Relaxed crystal structures

HgZnBe2Te4 (I-4), relaxed in r2SCAN:
{"group": "I-4", "cell": {"a": 6.03, "c": 11.797}, "sites": [["Hg", "2a", 0, 0, 0], ["Zn", "2c", 0, 0.5, 0.25], ["Be", "2b", 0, 0, 0.5], ["Be", "2d", 0, 0.5, 0.75], ["Te", "8g", 0.2885, 0.2621, 0.1301]]}

BeZnGe2As4 (Pc), relaxed in r2SCAN:
{"group": "Pn", "cell": {"a": 7.792, "b": 6.748, "c": 6.44, "beta": 89.98}, "sites": [["Be", "2a", 0.5, 0.837, 0], ["Zn", "2a", 0.7509, 0.3371, 0.0014], ["Ge", "2a", 0.2504, 0.3264, -0.0002], ["Ge", "2a", 0.0021, 0.8352, 0.0006], ["As", "2a", 0.0027, 0.8497, 0.3815], ["As", "2a", 0.2374, 0.3208, 0.3804], ["As", "2a", 0.7645, 0.3302, 0.3811], ["As", "2a", 0.499, 0.8324, 0.3536]]}

BeCdGe2As4 (Pc), relaxed in r2SCAN:
{"group": "Pn", "cell": {"a": 7.972, "b": 6.868, "c": 6.558, "beta": 90.03}, "sites": [["Be", "2a", 0.5, 0.8383, 0], ["Cd", "2a", 0.7509, 0.3401, 0.0031], ["Ge", "2a", 0.2508, 0.3195, -0.0016], ["Ge", "2a", 0.0029, 0.8369, 0.0001], ["As", "2a", -0.0078, 0.8572, 0.3747], ["As", "2a", 0.2389, 0.3002, 0.3722], ["As", "2a", 0.7635, 0.3356, 0.4016], ["As", "2a", 0.5099, 0.84, 0.348]]}

BeZnGe2As4 (P-42c), relaxed in r2SCAN:
{"group": "P-42c", "cell": {"a": 5.53, "c": 11.079}, "sites": [["Zn", "2e", 0, 0, 0], ["Ge", "2f", 0.5, 0.5, 0], ["Be", "2b", 0.5, 0, 0.25], ["Ge", "2d", 0, 0.5, 0.25], ["As", "8n", 0.2591, 0.2322, 0.1297]]}

BeZnGe2As4 (Pc), relaxed in r2SCAN:
{"group": "Pc", "cell": {"a": 7.808, "b": 6.758, "c": 12.826, "beta": 90}, "sites": [["Be", "2a", 0.5, 0.67, 0], ["Be", "2a", 0.0002, -0.0004, 0.2496], ["Zn", "2a", 0.7509, 0.1671, -0.0001], ["Zn", "2a", 0.2497, 0.4981, 0.2504], ["Ge", "2a", 0.0004, 0.6693, -0.0005], ["Ge", "2a", 0.2498, 0.1616, -0.0013], ["Ge", "2a", 0.5014, -0.0005, 0.2506], ["Ge", "2a", 0.7506, 0.5002, 0.2507], ["As", "2a", 0.0007, 0.6831, 0.192], ["As", "2a", 0.2376, 0.1556, 0.1895], ["As", "2a", 0.7641, 0.1601, 0.1897], ["As", "2a", 0.4999, 0.6654, 0.1792], ["As", "2a", 0.5019, 0.0159, 0.4403], ["As", "2a", 0.7365, 0.4928, 0.4407], ["As", "2a", 0.2637, 0.4941, 0.4401], ["As", "2a", -0.0012, -0.0027, 0.4253]]}
